Relaxed structures: R-3m PtCoO2(0001) on I4/mmm Na4OI2(001)

15 cells of PtCoO2(0001) on 5 of Na4OI2(001), with [5-720] along [2-10]; the film is strained by +3.4% and −0.5% in the plane and −0.3% along its normal. The learned potential PET-MAD placed the film on the substrate, for up to three pairs of terminations. DFT then relaxed up to 6 Å on each side of the interface, with the rest of the substrate held and the rest of the film rigid, and the same atoms of each slab alone.

The interface (30 Co, 30 I, 60 Na, 75 O and 30 Pt atoms), relaxed in r2SCAN+rVV10:
225
Lattice="4.6013 9.2026 0 -9.2026 4.6013 0 0 0 46.08" pbc="T T F"
I -2.303 2.3 6.615
I -6.904 6.901 6.615
I -2.303 6.901 6.615
I 2.298 6.901 6.615
I -2.303 11.502 6.615
Na -9.201 4.6 6.812
Na -4.6 4.6 6.812
Na 0.001 4.6 6.812
Na -4.6 9.201 6.812
Na 0.001 9.201 6.812
Na -0.006 2.302 9.042
O -9.199 4.604 9.046
Na -6.895 4.606 9.038
O -4.597 4.604 9.046
Na -2.294 4.606 9.038
O 0.004 4.604 9.046
Na -4.607 6.904 9.042
Na -0.006 6.904 9.042
Na -6.895 9.208 9.038
O -4.597 9.205 9.046
Na -2.294 9.208 9.038
O 0.004 9.205 9.046
Na 2.307 9.208 9.038
Na -4.607 11.505 9.042
Na -0.006 11.505 9.042
Na 0 0 11.292
Na -4.601 4.601 11.292
Na 0 4.601 11.292
Na -4.601 9.203 11.292
Na 0 9.203 11.292
I -2.301 2.301 11.439
I -6.902 6.902 11.439
I -2.301 6.902 11.439
I 2.301 6.902 11.439
I -2.301 11.503 11.439
I 0 0 14.509
I -4.601 4.601 14.509
I 0 4.601 14.509
I -4.601 9.203 14.509
I 0 9.203 14.509
Na -2.301 2.301 14.656
Na -6.902 6.902 14.656
Na -2.301 6.902 14.656
Na 2.301 6.902 14.656
Na -2.301 11.503 14.656
Na -4.601 2.301 16.912
O -2.301 2.301 16.912
Na 0 2.301 16.912
Na -6.902 4.601 16.912
Na -2.301 4.601 16.912
Na 2.301 4.601 16.912
O -6.902 6.902 16.912
Na -4.601 6.902 16.912
O -2.301 6.902 16.912
Na 0 6.902 16.912
O 2.301 6.902 16.912
Na -2.301 9.203 16.912
Na 2.301 9.203 16.912
Na -4.601 11.503 16.912
O -2.301 11.503 16.912
Na -2.301 2.301 19.168
Na -6.902 6.902 19.168
Na -2.301 6.902 19.168
Na 2.301 6.902 19.168
Na -2.301 11.503 19.168
I 0 0 19.316
I -4.601 4.601 19.316
I 0 4.601 19.316
I -4.601 9.203 19.316
I 0 9.203 19.316
I -2.301 2.301 22.385
I -6.902 6.902 22.385
I -2.301 6.902 22.385
I 2.301 6.902 22.385
I -2.301 11.503 22.385
Na 0 0 22.533
Na -4.601 4.601 22.533
Na 0 4.601 22.533
Na -4.601 9.203 22.533
Na 0 9.203 22.533
O -0.019 0.018 24.731
Na -4.613 2.308 24.81
Na -0.013 2.327 24.759
Na -6.921 4.612 24.788
O -4.617 4.594 24.804
Na -2.32 4.605 24.798
O -0.026 4.629 24.777
Na -4.606 6.896 24.82
Na 0.004 6.918 24.816
Na -6.898 9.206 24.83
O -4.565 9.19 24.796
Na -2.284 9.206 24.802
O -0.001 9.223 24.807
Na 2.293 9.209 24.771
Na -4.588 11.505 24.793
Na -0.064 0.069 26.953
Na -0.005 4.621 27.052
Na -4.683 4.652 27.107
I -7.015 6.861 27.106
I 2.406 6.908 27.095
Na -4.592 9.191 27.086
Na 0.099 9.172 27.109
I -2.345 2.475 27.342
I -2.31 6.896 27.377
I -2.317 11.539 27.403
Pt -0.973 2.613 29.683
Pt -3.645 3.23 29.671
Pt -6.472 3.828 29.685
Pt 0.916 4.81 29.683
Pt -1.869 5.515 29.686
Pt -4.666 6.045 29.661
Pt -7.356 6.678 29.68
Pt 2.681 6.947 29.675
Pt -0.015 7.6 29.654
Pt -2.81 8.135 29.69
Pt -5.639 8.84 29.682
Pt 1.824 9.658 29.679
Pt -0.952 10.312 29.683
Pt -3.697 10.956 29.69
Pt -4.652 13.686 29.675
O -0.925 2.657 31.732
O -3.727 3.289 31.727
O -6.468 3.916 31.735
O -1.858 5.414 31.73
O -7.396 6.653 31.721
O 2.728 6.961 31.723
O -2.814 8.208 31.733
O -3.738 10.943 31.74
O 0.88 4.821 31.797
O -4.639 6.042 31.777
O -0.032 7.571 31.781
O -5.551 8.805 31.795
O 1.811 9.713 31.772
O -0.938 10.319 31.759
O -4.633 13.713 31.802
Co 0.264 1.533 32.705
Co -2.501 2.149 32.688
Co -5.26 2.766 32.688
Co -0.656 4.295 32.702
Co -3.425 4.913 32.692
Co -6.178 5.527 32.697
Co 1.176 6.447 32.711
Co -1.58 7.06 32.693
Co -4.349 7.677 32.712
Co -7.107 8.288 32.712
Co 3.022 8.592 32.711
Co 0.262 9.201 32.713
Co -2.505 9.82 32.691
Co -5.266 10.43 32.704
Co -3.428 12.589 32.702
O -2.215 3.776 33.645
O -2.204 11.446 33.647
O -1.292 1.026 33.656
O 0.547 3.168 33.658
O -4.971 4.396 33.651
O -7.729 5.008 33.657
O 2.392 5.314 33.662
O -0.378 5.931 33.657
O -3.127 6.536 33.651
O -5.894 7.15 33.66
O 1.471 8.075 33.662
O -1.301 8.688 33.653
O -4.05 9.313 33.658
O 0.553 10.848 33.651
O -4.969 12.063 33.657
Pt -1.29 1.022 35.656
Pt 0.551 3.169 35.656
Pt -2.21 3.782 35.656
Pt -4.971 4.396 35.656
Pt -7.731 5.009 35.656
Pt 2.392 5.316 35.656
Pt -0.369 5.929 35.656
Pt -3.13 6.543 35.656
Pt -5.891 7.156 35.656
Pt 1.471 8.077 35.656
Pt -1.29 8.69 35.656
Pt -4.05 9.304 35.656
Pt 0.551 10.838 35.656
Pt -2.21 11.451 35.656
Pt -4.971 12.065 35.656
O -1.289 1.022 37.627
O 0.552 3.169 37.627
O -2.209 3.783 37.627
O -4.97 4.396 37.627
O -7.731 5.01 37.627
O 2.392 5.317 37.627
O -0.369 5.93 37.627
O -3.129 6.544 37.627
O -5.89 7.157 37.627
O 1.472 8.077 37.627
O -1.289 8.691 37.627
O -4.05 9.305 37.627
O 0.552 10.838 37.627
O -2.209 11.452 37.627
O -4.97 12.065 37.627
Co -0.999 2.654 38.609
Co -3.76 3.267 38.609
Co -6.521 3.881 38.609
Co 0.842 4.801 38.609
Co -1.919 5.415 38.609
Co -4.68 6.028 38.609
Co -7.441 6.642 38.609
Co 2.682 6.948 38.609
Co -0.079 7.562 38.609
Co -2.839 8.175 38.609
Co -5.6 8.789 38.609
Co 4.523 9.096 38.609
Co 1.762 9.709 38.609
Co -0.999 10.323 38.609
Co -3.76 10.936 38.609
O 0.218 1.526 39.465
O -2.543 2.139 39.465
O -5.303 2.753 39.465
O -0.702 4.287 39.465
O -3.463 4.9 39.465
O -6.224 5.514 39.465
O 1.139 6.434 39.465
O -1.622 7.048 39.465
O -4.383 7.661 39.465
O -7.144 8.274 39.465
O 2.979 8.581 39.465
O 0.218 9.195 39.465
O -2.543 9.808 39.465
O -5.303 10.422 39.465
O -3.463 12.569 39.465

The strained slab of R-3m PtCoO2(0001) alone (30 Co, 60 O and 30 Pt atoms), relaxed in r2SCAN+rVV10:
120
Lattice="4.6013 9.2026 0 -9.2026 4.6013 0 0 0 23.04" pbc="T T F"
Pt -0.969 2.668 6.666
Pt -3.729 3.282 6.666
Pt -6.489 3.896 6.665
Pt 0.872 4.815 6.666
Pt -1.889 5.43 6.666
Pt -4.649 6.044 6.666
Pt -7.41 6.656 6.666
Pt 2.711 6.962 6.666
Pt -0.049 7.577 6.666
Pt -2.809 8.191 6.666
Pt -5.57 8.804 6.666
Pt 4.553 9.108 6.666
Pt 1.792 9.724 6.665
Pt -0.969 10.338 6.666
Pt -3.73 10.953 6.666
O -0.964 2.67 8.69
O -3.724 3.283 8.69
O -6.486 3.897 8.69
O 0.877 4.817 8.69
O -1.883 5.431 8.69
O -4.645 6.044 8.69
O -7.405 6.658 8.69
O 2.718 6.964 8.691
O -0.043 7.578 8.69
O -2.804 8.191 8.69
O -5.565 8.805 8.69
O 1.797 9.725 8.689
O -0.963 10.338 8.69
O -3.724 10.952 8.69
O -4.644 13.712 8.69
Co 0.248 1.54 9.639
Co -2.513 2.153 9.639
Co -5.274 2.767 9.639
Co -0.673 4.3 9.639
Co -3.433 4.914 9.639
Co -6.194 5.527 9.639
Co 1.168 6.448 9.639
Co -1.593 7.061 9.639
Co -4.354 7.675 9.639
Co -7.114 8.288 9.639
Co 3.008 8.595 9.639
Co 0.248 9.208 9.639
Co -2.513 9.822 9.639
Co -5.274 10.435 9.639
Co -3.433 12.583 9.64
O -1.301 1.023 10.595
O 0.539 3.17 10.595
O -2.222 3.784 10.595
O -4.982 4.397 10.595
O -7.744 5.011 10.595
O 2.379 5.318 10.595
O -0.381 5.931 10.595
O -3.142 6.545 10.595
O -5.903 7.158 10.595
O 1.459 8.078 10.595
O -1.302 8.692 10.595
O -4.062 9.305 10.595
O 0.538 10.839 10.595
O -2.222 11.452 10.595
O -4.983 12.066 10.595
Pt -1.3 1.025 12.596
Pt 0.541 3.172 12.596
Pt -2.22 3.786 12.596
Pt -4.981 4.4 12.596
Pt -7.741 5.013 12.596
Pt 2.382 5.32 12.596
Pt -0.379 5.933 12.596
Pt -3.14 6.547 12.596
Pt -5.901 7.16 12.596
Pt 1.461 8.081 12.596
Pt -1.299 8.694 12.596
Pt -4.06 9.308 12.596
Pt 0.541 10.841 12.596
Pt -2.22 11.455 12.596
Pt -4.981 12.068 12.596
O -1.299 1.026 14.567
O 0.542 3.173 14.567
O -2.219 3.787 14.567
O -4.98 4.4 14.567
O -7.741 5.014 14.567
O 2.382 5.321 14.567
O -0.379 5.934 14.567
O -3.139 6.548 14.567
O -5.9 7.161 14.567
O 1.462 8.081 14.567
O -1.299 8.695 14.567
O -4.06 9.308 14.567
O 0.542 10.842 14.567
O -2.219 11.456 14.567
O -4.98 12.069 14.567
Co -1.009 2.658 15.549
Co -3.77 3.271 15.549
Co -6.53 3.885 15.549
Co 0.832 4.805 15.549
Co -1.929 5.418 15.549
Co -4.69 6.032 15.549
Co -7.451 6.645 15.549
Co 2.672 6.952 15.549
Co -0.089 7.566 15.549
Co -2.849 8.179 15.549
Co -5.61 8.793 15.549
Co 4.513 9.099 15.549
Co 1.752 9.713 15.549
Co -1.009 10.326 15.549
Co -3.77 10.94 15.549
O 0.208 1.53 16.404
O -2.553 2.143 16.404
O -5.313 2.757 16.404
O -0.712 4.29 16.404
O -3.473 4.904 16.404
O -6.234 5.518 16.404
O 1.129 6.438 16.404
O -1.632 7.051 16.404
O -4.393 7.665 16.404
O -7.154 8.278 16.404
O 2.969 8.585 16.404
O 0.208 9.199 16.404
O -2.553 9.812 16.404
O -5.313 10.426 16.404
O -3.473 12.573 16.404

The interface (30 Co, 30 I, 60 Na, 75 O and 30 Pt atoms), relaxed in r2SCAN+rVV10:
225
Lattice="4.6013 9.2026 0 -9.2026 4.6013 0 0 0 48" pbc="T T F"
I -2.303 2.3 7.457
I -6.904 6.901 7.457
I -2.303 6.901 7.457
I 2.298 6.901 7.457
I -2.303 11.502 7.457
Na -9.201 4.6 7.654
Na -4.6 4.6 7.654
Na 0.001 4.6 7.654
Na -4.6 9.201 7.654
Na 0.001 9.201 7.654
Na -0.006 2.302 9.883
O -9.199 4.604 9.888
Na -6.895 4.606 9.88
O -4.597 4.604 9.888
Na -2.294 4.606 9.88
O 0.004 4.604 9.888
Na -4.607 6.904 9.883
Na -0.006 6.904 9.883
Na -6.895 9.208 9.88
O -4.597 9.205 9.888
Na -2.294 9.208 9.88
O 0.004 9.205 9.888
Na 2.307 9.208 9.88
Na -4.607 11.505 9.883
Na -0.006 11.505 9.883
Na 0 0 12.134
Na -4.601 4.601 12.134
Na 0 4.601 12.134
Na -4.601 9.203 12.134
Na 0 9.203 12.134
I -2.301 2.301 12.281
I -6.902 6.902 12.281
I -2.301 6.902 12.281
I 2.301 6.902 12.281
I -2.301 11.503 12.281
I 0 0 15.351
I -4.601 4.601 15.351
I 0 4.601 15.351
I -4.601 9.203 15.351
I 0 9.203 15.351
Na -2.301 2.301 15.498
Na -6.902 6.902 15.498
Na -2.301 6.902 15.498
Na 2.301 6.902 15.498
Na -2.301 11.503 15.498
Na -4.601 2.301 17.754
O -2.301 2.301 17.754
Na 0 2.301 17.754
Na -6.902 4.601 17.754
Na -2.301 4.601 17.754
Na 2.301 4.601 17.754
O -6.902 6.902 17.754
Na -4.601 6.902 17.754
O -2.301 6.902 17.754
Na 0 6.902 17.754
O 2.301 6.902 17.754
Na -2.301 9.203 17.754
Na 2.301 9.203 17.754
Na -4.601 11.503 17.754
O -2.301 11.503 17.754
Na -2.301 2.301 20.01
Na -6.902 6.902 20.01
Na -2.301 6.902 20.01
Na 2.301 6.902 20.01
Na -2.301 11.503 20.01
I 0 0 20.158
I -4.601 4.601 20.158
I 0 4.601 20.158
I -4.601 9.203 20.158
I 0 9.203 20.158
I -2.301 2.301 23.227
I -6.902 6.902 23.227
I -2.301 6.902 23.227
I 2.301 6.902 23.227
I -2.301 11.503 23.227
Na 0 0 23.375
Na -4.601 4.601 23.375
Na 0 4.601 23.375
Na -4.601 9.203 23.375
Na 0 9.203 23.375
O -9.194 4.597 25.582
O -0.004 4.609 25.571
O -4.591 9.209 25.634
O 0.009 9.202 25.587
O -4.597 4.602 25.671
Na 0.003 2.303 25.767
Na -6.908 4.601 25.761
Na -2.287 4.611 25.76
Na 2.292 4.606 25.775
Na -4.598 6.912 25.763
Na 0.016 6.904 25.789
Na -2.284 9.204 25.789
Na 2.313 9.197 25.778
Na -4.602 11.509 25.78
Na 0.015 11.493 25.763
I -2.272 2.309 27.866
I -6.917 6.904 27.86
I -2.28 6.919 27.92
I 2.305 6.893 27.881
I -2.284 11.494 27.922
Na -4.599 4.612 28.314
Na -4.673 9.191 28.571
Na -9.143 4.613 28.835
Na 0.243 9.264 28.839
Na -0.124 4.563 28.892
O -0.999 1.18 30.746
O 0.821 3.36 30.734
O -1.917 3.967 30.733
O -4.695 4.571 30.699
O -7.472 5.172 30.738
O -0.09 6.093 30.734
O 1.734 8.265 30.744
O -1.011 8.868 30.732
O -3.783 9.476 30.723
O 0.816 10.993 30.734
O -4.691 12.26 30.732
O 2.675 5.482 30.762
O -2.855 6.715 30.796
O -5.606 7.344 30.753
O -1.935 11.624 30.803
Co -3.474 3.439 31.63
Co -6.24 4.06 31.642
Co -4.405 6.2 31.642
Co -7.161 6.819 31.642
Co 2.962 7.128 31.646
Co -2.558 8.352 31.649
Co -3.486 11.113 31.649
Co -0.717 2.827 31.652
Co -8.998 4.669 31.682
Co 1.13 4.977 31.662
Co -1.637 5.589 31.659
Co 0.202 7.732 31.655
Co -5.321 8.963 31.663
Co 2.044 9.886 31.653
Co -0.721 10.497 31.662
O 0.497 1.706 32.626
O -2.271 2.316 32.617
O -5.015 2.935 32.618
O -0.428 4.459 32.626
O -3.196 5.059 32.616
O -5.952 5.684 32.617
O 1.415 6.61 32.623
O -1.345 7.225 32.628
O -4.106 7.832 32.625
O -6.871 8.44 32.626
O 3.248 8.752 32.628
O 0.488 9.366 32.625
O -2.28 9.973 32.626
O -5.029 10.604 32.624
O -3.184 12.738 32.629
Pt 0.5 1.705 34.603
Pt -2.263 2.316 34.598
Pt -5.018 2.929 34.599
Pt -0.423 4.461 34.604
Pt -3.184 5.07 34.599
Pt -5.945 5.688 34.6
Pt 1.42 6.611 34.602
Pt -1.342 7.223 34.604
Pt -4.1 7.832 34.603
Pt -6.862 8.447 34.603
Pt 3.256 8.756 34.604
Pt 0.497 9.369 34.603
Pt -2.267 9.981 34.603
Pt -5.024 10.602 34.603
Pt -3.177 12.74 34.605
O 0.504 1.702 36.605
O -2.257 2.316 36.605
O -5.018 2.929 36.605
O -0.417 4.463 36.605
O -3.177 5.076 36.605
O -5.938 5.69 36.605
O 1.424 6.61 36.605
O -1.337 7.224 36.605
O -4.098 7.837 36.605
O -6.859 8.451 36.605
O 3.264 8.757 36.605
O 0.504 9.371 36.605
O -2.257 9.984 36.605
O -5.018 10.598 36.605
O -3.177 12.745 36.605
Co -1.047 1.185 37.551
Co 0.793 3.333 37.551
Co -1.968 3.946 37.551
Co -4.728 4.559 37.551
Co -7.489 5.173 37.551
Co 2.634 5.48 37.551
Co -0.127 6.093 37.551
Co -2.888 6.707 37.551
Co -5.649 7.32 37.551
Co 1.714 8.241 37.551
Co -1.047 8.854 37.551
Co -3.808 9.468 37.551
Co 0.793 11.001 37.551
Co -1.967 11.615 37.551
Co -4.728 12.228 37.551
O -0.755 2.816 38.475
O -3.516 3.43 38.475
O -6.277 4.043 38.475
O -9.037 4.657 38.475
O 1.086 4.964 38.475
O -1.675 5.577 38.475
O -4.436 6.191 38.475
O -7.197 6.804 38.475
O 2.926 7.111 38.475
O 0.165 7.724 38.475
O -2.595 8.338 38.475
O -5.356 8.951 38.475
O 2.006 9.872 38.475
O -0.755 10.485 38.475
O -3.516 11.099 38.475
Pt -0.744 2.837 40.555
Pt -3.505 3.451 40.555
Pt -6.266 4.064 40.555
Pt -9.027 4.678 40.555
Pt 1.096 4.984 40.555
Pt -1.664 5.598 40.555
Pt -4.425 6.211 40.555
Pt -7.186 6.825 40.555
Pt 2.937 7.132 40.555
Pt 0.176 7.745 40.555
Pt -2.585 8.359 40.555
Pt -5.345 8.972 40.555
Pt 2.017 9.892 40.555
Pt -0.744 10.506 40.555
Pt -3.505 11.119 40.555

The strained slab of R-3m PtCoO2(0001) alone (30 Co, 60 O and 30 Pt atoms), relaxed in r2SCAN+rVV10:
120
Lattice="4.6013 9.2026 0 -9.2026 4.6013 0 0 0 23.04" pbc="T T F"
O -1.013 1.196 6.62
O 0.827 3.343 6.62
O -1.934 3.957 6.62
O -4.694 4.57 6.62
O -7.455 5.184 6.62
O 2.668 5.49 6.62
O -0.093 6.104 6.62
O -2.854 6.717 6.62
O -5.615 7.331 6.62
O 1.748 8.251 6.62
O -1.013 8.864 6.62
O -3.774 9.478 6.62
O 0.827 11.012 6.62
O -1.934 11.625 6.62
O -4.694 12.239 6.62
Co -0.716 2.828 7.489
Co -3.477 3.442 7.489
Co -6.238 4.055 7.489
Co -8.999 4.669 7.489
Co 1.124 4.976 7.489
Co -1.637 5.589 7.489
Co -4.398 6.203 7.489
Co -7.158 6.816 7.489
Co 2.965 7.123 7.489
Co 0.204 7.736 7.489
Co -2.557 8.35 7.489
Co -5.318 8.963 7.489
Co 2.044 9.884 7.489
Co -0.716 10.497 7.489
Co -3.477 11.111 7.489
O 0.493 1.698 8.474
O -2.268 2.311 8.474
O -5.029 2.925 8.474
O -0.427 4.458 8.474
O -3.188 5.072 8.474
O -5.949 5.686 8.474
O 1.413 6.606 8.474
O -1.348 7.219 8.474
O -4.109 7.833 8.474
O -6.869 8.446 8.474
O 3.254 8.753 8.474
O 0.493 9.367 8.474
O -2.268 9.98 8.474
O -5.029 10.594 8.474
O -3.188 12.741 8.474
Pt 0.497 1.698 10.452
Pt -2.264 2.312 10.452
Pt -5.024 2.925 10.452
Pt -0.423 4.459 10.452
Pt -3.184 5.072 10.452
Pt -5.944 5.686 10.452
Pt 1.418 6.606 10.452
Pt -1.343 7.22 10.452
Pt -4.104 7.833 10.452
Pt -6.865 8.447 10.452
Pt 3.258 8.753 10.452
Pt 0.497 9.367 10.452
Pt -2.264 9.98 10.452
Pt -5.024 10.594 10.452
Pt -3.184 12.741 10.452
O 0.498 1.698 12.453
O -2.263 2.312 12.453
O -5.024 2.925 12.453
O -0.422 4.459 12.453
O -3.183 5.072 12.453
O -5.944 5.686 12.453
O 1.418 6.606 12.453
O -1.342 7.22 12.453
O -4.103 7.833 12.453
O -6.864 8.447 12.453
O 3.259 8.753 12.453
O 0.498 9.367 12.453
O -2.263 9.98 12.453
O -5.024 10.594 12.453
O -3.183 12.741 12.453
Co -1.053 1.181 13.4
Co 0.788 3.329 13.4
Co -1.973 3.942 13.4
Co -4.734 4.556 13.4
Co -7.495 5.169 13.4
Co 2.628 5.476 13.4
Co -0.133 6.089 13.4
Co -2.893 6.703 13.4
Co -5.654 7.316 13.4
Co 1.708 8.237 13.4
Co -1.053 8.85 13.4
Co -3.814 9.464 13.4
Co 0.788 10.997 13.4
Co -1.973 11.611 13.4
Co -4.734 12.224 13.4
O -0.761 2.812 14.323
O -3.521 3.426 14.323
O -6.282 4.039 14.323
O -9.043 4.653 14.323
O 1.08 4.96 14.323
O -1.681 5.573 14.323
O -4.442 6.187 14.323
O -7.202 6.8 14.323
O 2.921 7.107 14.323
O 0.16 7.72 14.323
O -2.601 8.334 14.323
O -5.362 8.947 14.323
O 2 9.868 14.323
O -0.761 10.481 14.323
O -3.521 11.095 14.323
Pt -0.75 2.833 16.403
Pt -3.51 3.447 16.403
Pt -6.271 4.06 16.403
Pt -9.032 4.674 16.403
Pt 1.091 4.98 16.403
Pt -1.67 5.594 16.403
Pt -4.431 6.207 16.403
Pt -7.192 6.821 16.403
Pt 2.931 7.128 16.403
Pt 0.171 7.741 16.403
Pt -2.59 8.355 16.403
Pt -5.351 8.968 16.403
Pt 2.011 9.888 16.403
Pt -0.75 10.502 16.403
Pt -3.51 11.115 16.403
